Relaxed surfaces of Fe6AlSi (P4/mmm)

Miller indices refer to the conventional cell with roughly a = 4.0 Å, c = 5.7 Å. A slab's termination, or an adsorbate's site, needn't be the most stable one. Unless it was free, the lattice is the bulk crystal's, which may come from another functional.

A (100) slab (3 Al, 18 Fe and 3 Si atoms, net moment 37.8 μB), relaxed in RPBE with the first 12 atoms held:
24
Lattice="4.0419 0 0 0 5.723 0 0 0 24.2449" pbc="T T F"
Al 0 2.861 5.629
Fe 0 0 5.744
Fe 2.021 1.383 5.909
Fe 2.021 4.34 5.909
Fe 0 1.386 7.771
Fe 0 4.337 7.771
Si 2.021 0 7.915
Fe 2.021 2.861 7.872
Fe 0 0 9.862
Fe 2.021 1.379 9.862
Al 0 2.861 9.862
Fe 2.021 4.344 9.862
Si 2.021 0 11.89
Fe 0 1.374 11.895
Fe 2.021 2.861 11.876
Fe 0 4.349 11.895
Fe 0 0 13.945
Fe 2.021 1.395 13.907
Al 0 2.861 13.927
Fe 2.021 4.327 13.907
Si 2.021 0 15.912
Fe 2.021 2.861 15.853
Fe 0 1.369 16.013
Fe 0 4.354 16.013

A (100) slab (3 Al, 18 Fe and 3 Si atoms, net moment 37.8 μB), relaxed in RPBE with the first 12 atoms held:
24
Lattice="4.0419 0 0 0 5.723 0 0 0 24.2449" pbc="T T F"
Fe 0 1.367 5.741
Fe 0 4.356 5.741
Si 2.021 0 5.837
Fe 2.021 2.861 5.895
Fe 0 0 7.813
Fe 2.021 1.394 7.842
Al 0 2.861 7.825
Fe 2.021 4.329 7.842
Si 2.021 0 9.862
Fe 0 1.379 9.862
Fe 2.021 2.861 9.862
Fe 0 4.344 9.862
Fe 0 0 11.916
Fe 2.021 1.392 11.858
Al 0 2.861 11.92
Fe 2.021 4.331 11.858
Si 2.021 0 13.809
Fe 2.021 2.861 13.87
Fe 0 1.383 13.994
Fe 0 4.34 13.994
Fe 2.021 1.379 15.826
Fe 2.021 4.344 15.826
Fe 0 0 16.028
Al 0 2.861 16.133

A (100) slab with H added as an adsorbate (6 Al, 36 Fe, 1 H and 6 Si atoms, net moment 75.5 μB), relaxed in RPBE with the first 24 atoms held:
49
Lattice="4.0419 5.723 0 -4.0419 5.723 0 0 0 24.2449" pbc="T T F"
Al 0 2.861 5.629
Al 0 8.584 5.629
Fe 0 0 5.744
Fe 0 5.723 5.744
Fe -2.021 4.34 5.909
Fe 2.021 4.34 5.909
Fe -2.021 7.106 5.909
Fe 2.021 7.106 5.909
Fe 0 1.386 7.771
Fe 0 4.337 7.771
Fe 0 7.109 7.771
Fe 0 10.06 7.771
Fe -2.021 2.861 7.872
Fe 2.021 2.861 7.872
Si -2.021 5.723 7.915
Si 2.021 5.723 7.915
Fe 0 0 9.862
Al 0 2.861 9.862
Fe -2.021 4.344 9.862
Fe 2.021 4.344 9.862
Fe 0 5.723 9.862
Fe -2.021 7.102 9.862
Fe 2.021 7.102 9.862
Al 0 8.584 9.862
Fe 0 1.375 11.896
Fe -2.022 2.861 11.875
Fe 0 4.348 11.896
Si -2.021 5.724 11.883
Si 2.021 5.722 11.883
Fe 0.001 7.094 11.904
Fe -2.018 8.584 11.872
Fe 0.001 10.075 11.904
Al 0.011 2.861 13.926
Fe -2.015 4.33 13.896
Fe 2.037 4.326 13.895
Fe -2.005 7.12 13.895
Fe 2.027 7.116 13.896
Al 0.017 8.584 13.939
Fe -4.03 5.735 13.957
Fe 0.012 5.711 13.957
Fe -1.98 8.584 15.846
Fe -1.992 2.861 15.868
Si -1.998 5.733 15.892
Si 2.044 5.713 15.892
Fe 0.018 1.371 16.038
Fe 0.018 4.352 16.038
Fe 0.028 7.087 16.014
Fe 0.028 10.082 16.014
H -0.463 2.861 16.919

A (100) slab with H added as an adsorbate (6 Al, 36 Fe, 1 H and 6 Si atoms, net moment 75.3 μB), relaxed in RPBE with the first 24 atoms held:
49
Lattice="4.0419 5.723 0 -4.0419 5.723 0 0 0 24.2449" pbc="T T F"
Al 0 2.861 5.629
Al 0 8.584 5.629
Fe 0 0 5.744
Fe 0 5.723 5.744
Fe -2.021 4.34 5.909
Fe 2.021 4.34 5.909
Fe -2.021 7.106 5.909
Fe 2.021 7.106 5.909
Fe 0 1.386 7.771
Fe 0 4.337 7.771
Fe 0 7.109 7.771
Fe 0 10.06 7.771
Fe -2.021 2.861 7.872
Fe 2.021 2.861 7.872
Si -2.021 5.723 7.915
Si 2.021 5.723 7.915
Fe 0 0 9.862
Al 0 2.861 9.862
Fe -2.021 4.344 9.862
Fe 2.021 4.344 9.862
Fe 0 5.723 9.862
Fe -2.021 7.102 9.862
Fe 2.021 7.102 9.862
Al 0 8.584 9.862
Fe 0 1.374 11.892
Fe 0 4.349 11.892
Si -2.021 5.723 11.887
Si 2.021 5.723 11.887
Fe 0 7.096 11.899
Fe -2.02 8.584 11.874
Fe 2.02 8.584 11.874
Fe 0 10.073 11.899
Fe 0 0.002 13.943
Al 0 2.861 13.918
Fe -2.024 4.325 13.9
Fe 2.024 4.325 13.9
Fe 0 5.721 13.943
Fe -2.018 7.121 13.9
Fe 2.018 7.121 13.9
Al 0 8.584 13.932
Fe -2 2.861 15.877
Fe 2 2.861 15.877
Si -2.021 5.723 15.895
Si 2.021 5.723 15.895
Fe 0 1.336 16.005
Fe 0 4.387 16.005
Fe 0 7.102 16.007
Fe 0 10.067 16.007
H 0 2.862 16.885

A (100) slab with H added as an adsorbate (6 Al, 36 Fe, 1 H and 6 Si atoms, net moment 75 μB), relaxed in RPBE with the first 24 atoms held:
49
Lattice="4.0419 5.723 0 -4.0419 5.723 0 0 0 24.2449" pbc="T T F"
Fe 0 1.367 5.741
Fe 0 4.356 5.741
Fe 0 7.09 5.741
Fe 0 10.079 5.741
Si -2.021 5.723 5.837
Si 2.021 5.723 5.837
Fe -2.021 2.861 5.895
Fe 2.021 2.861 5.895
Fe 0 0 7.813
Al 0 2.861 7.825
Fe -2.021 4.329 7.842
Fe 2.021 4.329 7.842
Fe 0 5.723 7.813
Fe -2.021 7.117 7.842
Fe 2.021 7.117 7.842
Al 0 8.584 7.825
Fe 0 1.379 9.862
Fe -2.021 2.861 9.862
Fe 2.021 2.861 9.862
Fe 0 4.344 9.862
Si -2.021 5.723 9.862
Si 2.021 5.723 9.862
Fe 0 7.102 9.862
Fe 0 10.067 9.862
Al 0 2.862 11.916
Fe -2.021 4.335 11.862
Fe 2.021 4.326 11.857
Fe 0.003 5.724 11.912
Fe 4.039 5.724 11.912
Fe -2.021 7.112 11.862
Fe 2.021 7.121 11.857
Al 0 8.585 11.916
Si -2.021 5.724 13.825
Si 2.021 5.724 13.791
Fe -2.021 2.866 13.868
Fe 2.021 2.861 13.868
Fe -0.001 1.381 13.988
Fe 0.001 4.344 13.988
Fe 0.001 7.104 13.988
Fe -0.001 10.067 13.988
Fe -2.021 4.299 15.846
Fe 2.021 4.364 15.808
Fe 2.021 7.085 15.807
Fe -2.021 7.15 15.846
Fe -4.003 5.725 16.043
Fe -0.039 5.725 16.043
Al 0 2.863 16.117
Al 0 8.586 16.117
H -2.021 5.725 16.875

A (100) slab with S added as an adsorbate (6 Al, 36 Fe, 1 S and 6 Si atoms, net moment 75.2 μB), relaxed in RPBE with the first 24 atoms held:
49
Lattice="4.0419 5.723 0 -4.0419 5.723 0 0 0 24.2449" pbc="T T F"
Al 0 2.861 5.629
Al 0 8.584 5.629
Fe 0 0 5.744
Fe 0 5.723 5.744
Fe -2.021 4.34 5.909
Fe 2.021 4.34 5.909
Fe -2.021 7.106 5.909
Fe 2.021 7.106 5.909
Fe 0 1.386 7.771
Fe 0 4.337 7.771
Fe 0 7.109 7.771
Fe 0 10.06 7.771
Fe -2.021 2.861 7.872
Fe 2.021 2.861 7.872
Si -2.021 5.723 7.915
Si 2.021 5.723 7.915
Fe 0 0 9.862
Al 0 2.861 9.862
Fe -2.021 4.344 9.862
Fe 2.021 4.344 9.862
Fe 0 5.723 9.862
Fe -2.021 7.102 9.862
Fe 2.021 7.102 9.862
Al 0 8.584 9.862
Fe 0.001 1.382 11.903
Fe -2.022 2.861 11.875
Fe 0.001 4.341 11.903
Si -2.02 5.723 11.889
Si 2.022 5.723 11.889
Fe 0.002 7.095 11.887
Fe -2.018 8.584 11.876
Fe 0.002 10.074 11.887
Fe -2.019 4.315 13.899
Fe 2.023 4.316 13.9
Fe 0.002 5.734 13.932
Fe -2.019 7.13 13.9
Fe 2.023 7.13 13.899
Al 0.001 8.584 13.907
Fe 0.002 11.435 13.932
Al 0.003 2.861 13.969
Fe -1.954 2.861 15.941
Fe 1.96 2.861 15.942
Si -2.016 5.723 15.866
Si 2.026 5.723 15.866
Fe 0.005 1.222 16.031
Fe 0.005 4.501 16.031
Fe 0.001 7.153 15.981
Fe 0.001 10.016 15.981
S 0 2.861 17.525

A (100) slab with S added as an adsorbate (6 Al, 36 Fe, 1 S and 6 Si atoms, net moment 74.9 μB), relaxed in RPBE with the first 24 atoms held:
49
Lattice="4.0419 5.723 0 -4.0419 5.723 0 0 0 24.2449" pbc="T T F"
Fe 0 1.367 5.741
Fe 0 4.356 5.741
Fe 0 7.09 5.741
Fe 0 10.079 5.741
Si -2.021 5.723 5.837
Si 2.021 5.723 5.837
Fe -2.021 2.861 5.895
Fe 2.021 2.861 5.895
Fe 0 0 7.813
Al 0 2.861 7.825
Fe -2.021 4.329 7.842
Fe 2.021 4.329 7.842
Fe 0 5.723 7.813
Fe -2.021 7.117 7.842
Fe 2.021 7.117 7.842
Al 0 8.584 7.825
Fe 0 1.379 9.862
Fe -2.021 2.861 9.862
Fe 2.021 2.861 9.862
Fe 0 4.344 9.862
Si -2.021 5.723 9.862
Si 2.021 5.723 9.862
Fe 0 7.102 9.862
Fe 0 10.067 9.862
Fe 2.021 4.317 11.847
Fe 2.021 7.128 11.848
Al 0 2.861 11.919
Fe -2.021 4.347 11.885
Fe 0.007 5.723 11.911
Fe 4.035 5.723 11.911
Fe -2.021 7.099 11.885
Al 0 8.584 11.919
Si 2.021 5.721 13.771
Fe -2.021 2.868 13.881
Si -2.021 5.723 13.904
Fe -2.021 8.576 13.881
Fe -0.01 1.376 13.981
Fe 0.009 4.347 13.981
Fe 0.01 7.099 13.981
Fe -0.009 10.07 13.981
Fe 2.021 4.397 15.808
Fe 2.021 7.044 15.806
Fe -2.021 4.218 15.91
Fe -2.021 7.226 15.911
Fe -3.969 5.722 16.042
Fe -0.073 5.722 16.042
Al 0 2.861 16.079
Al 0 8.584 16.079
S -2.021 5.721 17.55

A (100) slab (6 Al, 36 Fe and 6 Si atoms, net moment 75.3 μB), relaxed in RPBE with the first 24 atoms held:
48
Lattice="4.0419 5.723 0 -4.0419 5.723 0 0 0 24.2449" pbc="T T F"
Al 0 2.861 5.629
Al 0 8.584 5.629
Fe 0 0 5.744
Fe 0 5.723 5.744
Fe -2.021 4.34 5.909
Fe 2.021 4.34 5.909
Fe -2.021 7.106 5.909
Fe 2.021 7.106 5.909
Fe 0 1.386 7.771
Fe 0 4.337 7.771
Fe 0 7.109 7.771
Fe 0 10.06 7.771
Fe -2.021 2.861 7.872
Fe 2.021 2.861 7.872
Si -2.021 5.723 7.915
Si 2.021 5.723 7.915
Fe 0 0 9.862
Al 0 2.861 9.862
Fe -2.021 4.344 9.862
Fe 2.021 4.344 9.862
Fe 0 5.723 9.862
Fe -2.021 7.102 9.862
Fe 2.021 7.102 9.862
Al 0 8.584 9.862
Fe 0 1.374 11.893
Fe -2.021 2.861 11.874
Fe 2.021 2.861 11.874
Fe 0 4.349 11.893
Si -2.021 5.723 11.891
Si 2.021 5.723 11.891
Fe 0 7.097 11.894
Fe 0 10.072 11.894
Fe 0 0 13.94
Al 0 2.861 13.923
Fe -2.021 4.326 13.905
Fe 2.021 4.326 13.906
Fe 0 5.723 13.94
Fe -2.021 7.12 13.906
Fe 2.021 7.12 13.905
Al 0 8.584 13.926
Fe -2.022 2.861 15.85
Fe -2.02 8.584 15.85
Si -2.02 5.723 15.908
Si 2.021 5.723 15.908
Fe 0 1.369 16.007
Fe 0 4.354 16.007
Fe 0 7.087 16.009
Fe 0 10.082 16.009
